Relaxed surfaces of Mn2Co3Ge (Cmmm)

Miller indices refer to the conventional cell with roughly a = 4.1 Å, b = 12.3 Å, c = 5.7 Å. A slab's termination, or an adsorbate's site, needn't be the most stable one. Unless it was free, the lattice is the bulk crystal's, which may come from another functional.

A (010) slab (12 Co, 4 Ge and 8 Mn atoms, net moment 40.8 μB), relaxed in r2SCAN:
24
Lattice="4.0292 0 0 0 5.6821 0 0 0 24.4884" pbc="T T F"
Mn 2.015 0 7.197
Co 0 1.474 7.161
Ge 2.015 2.841 7.235
Co 0 4.208 7.161
Mn 0 0 9.184
Co 2.015 1.409 9.191
Mn 0 2.841 9.194
Co 2.015 4.273 9.191
Ge 2.015 2.841 11.127
Mn 2.015 0 11.234
Co 0 1.453 11.254
Co 0 4.229 11.254
Co 2.015 1.453 13.235
Co 2.015 4.229 13.235
Mn 0 0 13.254
Ge 0 2.841 13.361
Mn 2.015 0 15.304
Co 0 1.409 15.298
Mn 2.015 2.841 15.295
Co 0 4.273 15.298
Mn 0 0 17.291
Co 2.015 1.474 17.328
Ge 0 2.841 17.254
Co 2.015 4.208 17.328

A (010) slab with H added as an adsorbate (24 Co, 8 Ge, 1 H and 16 Mn atoms, net moment 81.9 μB), relaxed in r2SCAN with the first 24 atoms held:
49
Lattice="4.0292 5.6821 0 -4.0292 5.6821 0 0 0 24.4884" pbc="T T F"
Co 0 1.474 5.911
Co 0 4.208 5.911
Mn -2.015 5.682 5.947
Mn 2.015 5.682 5.947
Co 0 7.157 5.911
Co 0 9.89 5.911
Ge -2.015 2.841 5.985
Ge 2.015 2.841 5.985
Mn 0 0 7.934
Mn 0 2.841 7.944
Co -2.015 4.273 7.941
Co 2.015 4.273 7.941
Mn 0 5.682 7.934
Co -2.015 7.091 7.941
Co 2.015 7.091 7.941
Mn 0 8.523 7.944
Ge -2.015 2.841 9.877
Ge 2.015 2.841 9.877
Co 0 1.453 10.004
Co 0 4.229 10.004
Mn -2.015 5.682 9.984
Mn 2.015 5.682 9.984
Co 0 7.135 10.004
Co 0 9.911 10.004
Co -2.015 4.226 11.983
Co 2.015 4.231 11.991
Mn 0.003 5.682 12.005
Mn 4.026 5.682 12.005
Co -2.015 7.138 11.983
Co 2.015 7.133 11.991
Ge 0 2.841 12.114
Ge 0 8.523 12.114
Mn 2.015 2.842 14.044
Mn -2.015 5.682 14.022
Mn 2.015 8.522 14.044
Co 0.001 1.406 14.054
Co -0.001 4.276 14.054
Mn 2.015 5.682 14.068
Co -0.001 7.089 14.054
Co 0.001 9.958 14.054
Ge 0 2.841 16.009
Ge 0 8.523 16.009
Mn 0 0 16.065
Co -2.015 4.18 16.102
Co 2.015 4.203 16.078
Mn 0 5.682 16.065
Co -2.015 7.184 16.102
Co 2.015 7.161 16.078
H -2.015 5.682 16.906

A (010) slab with CO added as an adsorbate (1 C, 24 Co, 8 Ge, 16 Mn and 1 O atoms, net moment 81.3 μB), relaxed in r2SCAN with the first 24 atoms held:
50
Lattice="4.0292 5.6821 0 -4.0292 5.6821 0 0 0 24.4884" pbc="T T F"
Co 0 1.474 5.911
Co 0 4.208 5.911
Mn -2.015 5.682 5.947
Mn 2.015 5.682 5.947
Co 0 7.157 5.911
Co 0 9.89 5.911
Ge -2.015 2.841 5.985
Ge 2.015 2.841 5.985
Mn 0 0 7.934
Mn 0 2.841 7.944
Co -2.015 4.273 7.941
Co 2.015 4.273 7.941
Mn 0 5.682 7.934
Co -2.015 7.091 7.941
Co 2.015 7.091 7.941
Mn 0 8.523 7.944
Ge -2.015 2.841 9.877
Ge 2.015 2.841 9.877
Co 0 1.453 10.004
Co 0 4.229 10.004
Mn -2.015 5.682 9.984
Mn 2.015 5.682 9.984
Co 0 7.135 10.004
Co 0 9.911 10.004
Co -2.015 4.226 11.984
Co 2.015 4.233 11.995
Mn 0.003 5.683 12.006
Mn 4.026 5.683 12.006
Co -2.015 7.145 11.98
Co 2.015 7.131 11.99
Ge 0 2.844 12.114
Ge 0 8.526 12.114
Mn -2.015 5.696 14.003
Mn 2.015 8.511 14.034
Co 0.002 1.412 14.058
Mn 2.015 2.846 14.05
Co -0.008 4.278 14.062
Mn 2.015 5.682 14.067
Co -0.002 7.094 14.057
Co 0.008 9.959 14.061
Ge -0.018 2.856 16.019
Ge 0.018 8.537 16.019
Co 2.014 4.215 16.107
Co -2.015 4.28 16.092
Mn 0.014 5.695 16.064
Mn 4.014 5.694 16.066
Co -2.016 7.16 16.094
Co 2.015 7.17 16.094
C -2.013 5.367 17.474
O -2.012 5.902 18.526

A (010) slab with CO added as an adsorbate (1 C, 24 Co, 8 Ge, 16 Mn and 1 O atoms, net moment 81.7 μB), relaxed in r2SCAN with the first 24 atoms held:
50
Lattice="4.0292 5.6821 0 -4.0292 5.6821 0 0 0 24.4884" pbc="T T F"
Co 0 1.474 5.911
Co 0 4.208 5.911
Mn -2.015 5.682 5.947
Mn 2.015 5.682 5.947
Co 0 7.157 5.911
Co 0 9.89 5.911
Ge -2.015 2.841 5.985
Ge 2.015 2.841 5.985
Mn 0 0 7.934
Mn 0 2.841 7.944
Co -2.015 4.273 7.941
Co 2.015 4.273 7.941
Mn 0 5.682 7.934
Co -2.015 7.091 7.941
Co 2.015 7.091 7.941
Mn 0 8.523 7.944
Ge -2.015 2.841 9.877
Ge 2.015 2.841 9.877
Co 0 1.453 10.004
Co 0 4.229 10.004
Mn -2.015 5.682 9.984
Mn 2.015 5.682 9.984
Co 0 7.135 10.004
Co 0 9.911 10.004
Co -2.015 4.223 11.981
Co 2.015 4.235 11.993
Mn 0.004 5.682 12.008
Mn 4.025 5.682 12.007
Co -2.015 7.142 11.981
Co 2.015 7.129 11.993
Ge 0 2.841 12.115
Ge 0 8.523 12.115
Mn 2.014 2.85 14.034
Mn -2.014 5.682 13.997
Mn 2.014 8.514 14.034
Co 0.003 1.406 14.063
Co -0.003 4.276 14.065
Mn 2.015 5.682 14.074
Co -0.003 7.088 14.065
Co 0.003 9.958 14.063
Ge -0.001 2.84 16.027
Ge -0.001 8.524 16.027
Co -2.016 4.236 16.109
Co 2.015 4.184 16.097
Mn 0.02 5.682 16.074
Mn 4.012 5.682 16.069
Co -2.016 7.128 16.109
Co 2.015 7.18 16.097
C -2.023 5.682 17.366
O -2.03 5.682 18.554

A (010) slab (24 Co, 8 Ge and 16 Mn atoms, net moment 81.8 μB), relaxed in r2SCAN with the first 24 atoms held:
48
Lattice="4.0292 5.6821 0 -4.0292 5.6821 0 0 0 24.4884" pbc="T T F"
Co 0 1.474 5.911
Co 0 4.208 5.911
Mn -2.015 5.682 5.947
Mn 2.015 5.682 5.947
Co 0 7.157 5.911
Co 0 9.89 5.911
Ge -2.015 2.841 5.985
Ge 2.015 2.841 5.985
Mn 0 0 7.934
Mn 0 2.841 7.944
Co -2.015 4.273 7.941
Co 2.015 4.273 7.941
Mn 0 5.682 7.934
Co -2.015 7.091 7.941
Co 2.015 7.091 7.941
Mn 0 8.523 7.944
Ge -2.015 2.841 9.877
Ge 2.015 2.841 9.877
Co 0 1.453 10.004
Co 0 4.229 10.004
Mn -2.015 5.682 9.984
Mn 2.015 5.682 9.984
Co 0 7.135 10.004
Co 0 9.911 10.004
Mn -0.001 0.001 12.005
Co -2.015 4.23 11.986
Co 2.014 4.23 11.986
Mn 0 5.683 12.005
Co -2.015 7.136 11.986
Co 2.014 7.136 11.986
Ge -0.001 2.842 12.113
Ge -0.001 8.524 12.113
Mn -2.016 2.842 14.046
Mn 2.013 2.842 14.046
Co -0.001 1.41 14.05
Co -0.001 4.275 14.051
Mn -2.016 5.683 14.055
Mn 2.013 5.683 14.056
Co -0.001 7.092 14.05
Co -0.001 9.957 14.051
Ge -0.002 2.843 16.003
Mn -0.001 5.684 16.043
Mn 4.027 5.684 16.043
Ge -0.001 8.525 16.003
Co -2.017 4.211 16.082
Co 2.013 4.208 16.08
Co -2.016 7.158 16.081
Co 2.013 7.159 16.082

A (100) slab (36 Co, 12 Ge and 24 Mn atoms, net moment 125.4 μB), relaxed in r2SCAN:
72
Lattice="5.6821 0 0 0 12.1885 0 0 0 24.3531" pbc="T T F"
Mn 0 0 7.093
Mn 2.841 0 7.131
Ge 2.841 4.14 7.112
Co 1.438 6.094 7.083
Co 4.244 6.094 7.083
Ge 2.841 8.048 7.112
Co 1.498 2.091 7.161
Co 4.184 2.091 7.161
Mn 0 4.051 7.191
Mn 0 8.137 7.191
Co 1.498 10.098 7.161
Co 4.184 10.098 7.161
Co 1.397 0 9.126
Co 4.285 0 9.126
Mn 0 2.026 9.134
Mn 0 6.094 9.115
Mn 2.841 6.094 9.133
Mn 0 10.163 9.134
Ge 2.841 1.942 9.195
Co 1.464 4.031 9.153
Co 4.218 4.031 9.153
Co 1.464 8.158 9.153
Co 4.218 8.158 9.153
Ge 2.841 10.247 9.195
Mn 0 0 11.167
Mn 2.841 0 11.162
Co 1.443 2.056 11.172
Co 4.239 2.056 11.172
Mn 0 4.066 11.166
Ge 2.841 4.166 11.176
Co 1.403 6.094 11.169
Co 4.279 6.094 11.169
Ge 2.841 8.023 11.176
Mn 0 8.122 11.166
Co 1.443 10.133 11.172
Co 4.239 10.133 11.172
Co 1.403 0 13.184
Co 4.279 0 13.184
Ge 2.841 1.929 13.177
Mn 0 2.028 13.187
Co 1.443 4.038 13.181
Co 4.239 4.038 13.181
Mn 0 6.094 13.186
Mn 2.841 6.094 13.191
Co 1.443 8.15 13.181
Co 4.239 8.15 13.181
Mn 0 10.16 13.187
Ge 2.841 10.26 13.177
Mn 0 0 15.238
Mn 2.841 0 15.22
Co 1.464 2.064 15.2
Co 4.218 2.064 15.2
Mn 0 4.069 15.219
Ge 2.841 4.153 15.158
Co 1.397 6.094 15.227
Co 4.285 6.094 15.227
Ge 2.841 8.036 15.158
Mn 0 8.12 15.219
Co 1.464 10.125 15.2
Co 4.218 10.125 15.2
Mn 0 2.043 17.162
Ge 2.841 1.954 17.242
Co 1.498 4.004 17.192
Co 4.184 4.004 17.192
Mn 2.841 6.094 17.222
Co 1.498 8.185 17.192
Co 4.184 8.185 17.192
Mn 0 10.145 17.162
Ge 2.841 10.235 17.242
Co 1.438 0 17.271
Co 4.244 0 17.271
Mn 0 6.094 17.26

A (132) slab (36 Co, 12 Ge and 24 Mn atoms, net moment 126.6 μB), relaxed in r2SCAN:
72
Lattice="8.5724 0 0 -2.9122 8.0739 0 0 0 24.4568" pbc="T T F"
Co 6.258 0.651 7.129
Co 1.433 1.996 7.143
Co 0.484 4.686 7.113
Ge -1.791 5.271 7.122
Ge -0.012 0.117 7.218
Mn 3.852 1.34 7.199
Mn -0.951 2.686 7.226
Mn 2.887 4.041 7.194
Co 4.441 6.062 7.212
Mn 1.884 6.741 7.167
Co -0.63 7.373 7.159
Co 5.27 3.444 7.328
Co -2.41 6.694 9.137
Co 4.307 0.005 9.213
Mn 1.918 0.671 9.188
Co -0.459 1.348 9.229
Ge 5.786 1.947 9.171
Co 3.38 2.686 9.204
Mn 0.949 3.367 9.17
Co 7.084 4.029 9.215
Co 2.354 5.382 9.162
Mn -0.02 6.04 9.175
Mn 3.778 7.406 9.178
Ge 4.682 4.76 9.317
Mn 0.005 0.001 11.216
Co 6.143 0.668 11.204
Co 1.406 2.017 11.199
Mn -0.967 2.694 11.235
Co 5.212 3.342 11.193
Mn 2.823 4.04 11.223
Co 0.446 4.733 11.245
Mn -1.935 5.386 11.222
Co 4.251 6.069 11.241
Ge 1.922 6.675 11.168
Co -0.479 7.395 11.219
Ge 3.727 1.395 11.276
Mn 1.89 0.676 13.234
Mn 5.68 2.022 13.222
Ge 0.986 3.321 13.181
Mn 4.708 4.715 13.241
Co 2.28 5.395 13.238
Co 6.123 6.721 13.216
Mn 3.736 7.404 13.235
Co 1.355 8.057 13.212
Co 8.074 1.375 13.264
Co 3.307 2.699 13.257
Co -1.429 4.048 13.253
Ge -0.121 6.115 13.289
Ge -2.881 8.03 15.14
Co 6.202 0.687 15.241
Co 5.172 3.369 15.228
Co 0.406 4.711 15.244
Mn 3.764 1.349 15.287
Co 1.334 2.03 15.253
Ge 7.5 2.77 15.286
Mn 2.796 4.045 15.269
Mn 6.595 5.384 15.279
Co 4.211 6.096 15.32
Mn 1.821 6.75 15.282
Co -0.553 7.408 15.295
Co 8.016 1.272 17.129
Mn 5.664 2.03 17.231
Ge 4.725 4.599 17.238
Co 5.932 6.728 17.244
Co 4.229 0.03 17.344
Mn 1.826 0.675 17.263
Co 3.281 2.72 17.314
Mn 0.861 3.377 17.258
Co 7.028 4.065 17.327
Co 2.431 5.417 17.298
Mn -0.082 6.049 17.29
Ge 3.592 7.519 17.335
